Relaxed structures: Fm-3m LiCl(100) on P-1 HfZrO4(001) [baddeleyite (001)]

2 cells of LiCl(100) on 1 of HfZrO4(001), with [010] along [100]; the film is strained by +2.2% and +0.7% in the plane and −0.7% along its normal. The learned potential PET-MAD placed the film on the substrate, for up to three pairs of terminations. DFT then relaxed up to 6 Å on each side of the interface, with the rest of the substrate held and the rest of the film rigid, and the same atoms of each slab alone.

The interface (16 Cl, 8 Hf, 16 Li, 32 O and 8 Zr atoms), relaxed in r2SCAN+rVV10:
80
Lattice="5.1182 0 0 0.0125 5.1936 0 0 0 53.76" pbc="T T F"
O 2.811 3.72 6.973
O 5.106 1.075 7.315
Zr 1.569 5.01 7.869
Hf 3.939 2.479 8.15
O 0.357 3.677 8.631
O 2.361 1.356 9.038
O 2.75 3.999 9.543
O 4.689 1.725 10.079
Hf 1.266 2.856 10.454
Zr 3.507 0.26 10.835
O 0.067 4.308 11.199
O 1.918 1.36 11.795
O 2.393 3.861 12.105
O 4.216 0.894 12.791
Zr 0.838 4.999 13.066
Hf 3.048 2.41 13.494
O 4.775 3.48 13.771
O 1.483 1.296 14.474
O 1.979 3.943 14.69
O 3.805 1.758 15.394
Hf 0.415 2.828 15.671
Zr 2.624 0.239 16.099
O 4.364 4.344 16.374
O 1.045 1.368 17.086
O 1.555 3.859 17.302
O 3.354 0.883 18.015
Zr 5.094 4.988 18.29
Hf 2.185 2.399 18.718
O 3.913 3.469 18.995
O 0.621 1.284 19.698
O 1.117 3.932 19.914
O 2.943 1.747 20.618
Hf 4.67 2.817 20.895
Zr 1.762 0.228 21.323
O 3.502 4.333 21.598
O 0.201 1.363 22.288
O 0.685 3.863 22.591
O 2.53 0.916 23.191
Zr 4.216 4.973 23.548
Hf 1.327 2.361 23.939
O 3.023 3.501 24.294
O 4.953 1.231 24.851
O 0.243 3.888 25.336
O 2.228 1.541 25.753
Hf 3.757 2.765 26.197
Zr 1.004 0.219 26.567
O 2.642 4.179 27.071
O 4.907 1.598 27.369
Cl 0.083 4.241 28.993
Li 2.663 4.159 29.006
Cl 2.44 1.567 29.145
Li 5.007 1.679 29.217
Li 2.502 1.587 31.612
Cl 2.563 4.189 31.61
Cl 5.068 1.615 31.654
Li 0.012 4.226 31.66
Cl 2.532 1.605 34.151
Li 5.091 1.605 34.151
Li 2.539 4.202 34.151
Cl 5.098 4.202 34.151
Li 2.532 1.605 36.674
Cl 5.091 1.605 36.674
Cl 2.539 4.202 36.674
Li 5.098 4.202 36.674
Cl 2.532 1.605 39.197
Li 5.091 1.605 39.197
Li 2.539 4.202 39.197
Cl 5.098 4.202 39.197
Li 2.532 1.605 41.72
Cl 5.091 1.605 41.72
Cl 2.539 4.202 41.72
Li 5.098 4.202 41.72
Cl 2.532 1.603 44.214
Cl 5.097 4.2 44.214
Li 5.101 1.613 44.279
Li 2.548 4.21 44.279
Li 2.535 1.61 46.626
Li 5.1 4.207 46.626
Cl 5.094 1.605 46.799
Cl 2.541 4.202 46.799

The strained slab of Fm-3m LiCl(100) alone (16 Cl and 16 Li atoms), relaxed in r2SCAN+rVV10:
32
Lattice="5.1182 0 0 0.0125 5.1936 0 0 0 32" pbc="T T F"
Cl 2.527 1.587 7.137
Cl 5.092 4.184 7.137
Li 5.085 1.59 7.31
Li 2.533 4.186 7.31
Li 2.527 1.589 9.658
Cl 5.086 1.588 9.721
Cl 2.534 4.185 9.721
Li 5.092 4.186 9.658
Cl 2.527 1.589 12.215
Li 5.086 1.589 12.215
Li 2.533 4.186 12.215
Cl 5.092 4.186 12.215
Li 2.527 1.589 14.738
Cl 5.086 1.589 14.738
Cl 2.533 4.186 14.738
Li 5.092 4.186 14.738
Cl 2.527 1.589 17.261
Li 5.086 1.589 17.261
Li 2.533 4.186 17.261
Cl 5.092 4.186 17.261
Li 2.527 1.589 19.784
Cl 5.086 1.589 19.784
Cl 2.533 4.186 19.784
Li 5.092 4.186 19.784
Cl 2.526 1.587 22.278
Li 5.096 1.597 22.343
Li 2.543 4.194 22.343
Cl 5.092 4.184 22.278
Li 2.53 1.594 24.69
Li 5.095 4.191 24.69
Cl 5.088 1.588 24.863
Cl 2.536 4.185 24.863

The interface (16 Cl, 8 Hf, 16 Li, 32 O and 8 Zr atoms), relaxed in r2SCAN+rVV10:
80
Lattice="5.1182 0 0 0.0125 5.1936 0 0 0 53.76" pbc="T T F"
O 3.239 4.133 6.97
O 0.469 1.612 7.29
Hf 2.005 2.866 7.894
Zr 4.379 0.219 8.098
O 0.769 4.178 8.634
O 2.803 1.336 9.03
O 3.156 3.843 9.552
O 5.11 0.973 10.069
Zr 1.675 5.004 10.463
Hf 3.931 2.415 10.846
O 0.477 3.546 11.21
O 2.356 1.329 11.796
O 2.816 3.974 12.113
O 4.668 1.769 12.784
Hf 1.277 2.839 13.061
Zr 3.487 0.25 13.489
O 0.108 4.355 13.764
O 1.907 1.379 14.477
O 2.418 3.871 14.693
O 4.216 0.894 15.405
Zr 0.838 4.999 15.68
Hf 3.048 2.41 16.108
O 4.775 3.48 16.385
O 1.483 1.296 17.089
O 1.979 3.943 17.305
O 3.805 1.758 18.008
Hf 0.415 2.828 18.285
Zr 2.624 0.239 18.713
O 4.364 4.344 18.988
O 1.045 1.368 19.701
O 1.555 3.859 19.916
O 3.354 0.883 20.629
Zr 5.094 4.988 20.904
Hf 2.185 2.399 21.332
O 3.913 3.469 21.609
O 0.638 1.27 22.29
O 1.109 3.917 22.59
O 2.977 1.702 23.189
Hf 4.649 2.82 23.54
Zr 1.772 0.243 23.938
O 3.476 4.282 24.3
O 0.277 1.396 24.856
O 0.678 3.889 25.338
O 2.664 1.056 25.761
Zr 4.186 5.004 26.248
Hf 1.425 2.368 26.535
O 3.045 3.562 27.073
O 0.249 0.988 27.372
Cl 0.518 3.51 28.957
Li 3.096 3.54 29.004
Li 0.375 0.862 29.212
Cl 2.91 0.951 29.155
Li 2.968 0.929 31.61
Cl 3.015 3.524 31.607
Cl 0.412 0.912 31.651
Li 0.464 3.498 31.665
Li 0.43 0.918 34.15
Cl 2.99 0.918 34.15
Cl 0.437 3.515 34.15
Li 2.996 3.515 34.15
Cl 0.43 0.918 36.673
Li 2.99 0.918 36.673
Li 0.437 3.515 36.673
Cl 2.996 3.515 36.673
Li 0.43 0.918 39.196
Cl 2.99 0.918 39.196
Cl 0.437 3.515 39.196
Li 2.996 3.515 39.196
Cl 0.43 0.918 41.719
Li 2.99 0.918 41.719
Li 0.437 3.515 41.719
Cl 2.996 3.515 41.719
Cl 2.989 0.916 44.213
Cl 0.436 3.513 44.213
Li 0.44 0.926 44.278
Li 3.006 3.523 44.278
Li 2.992 0.923 46.625
Li 0.439 3.52 46.625
Cl 0.433 0.918 46.798
Cl 2.998 3.515 46.798
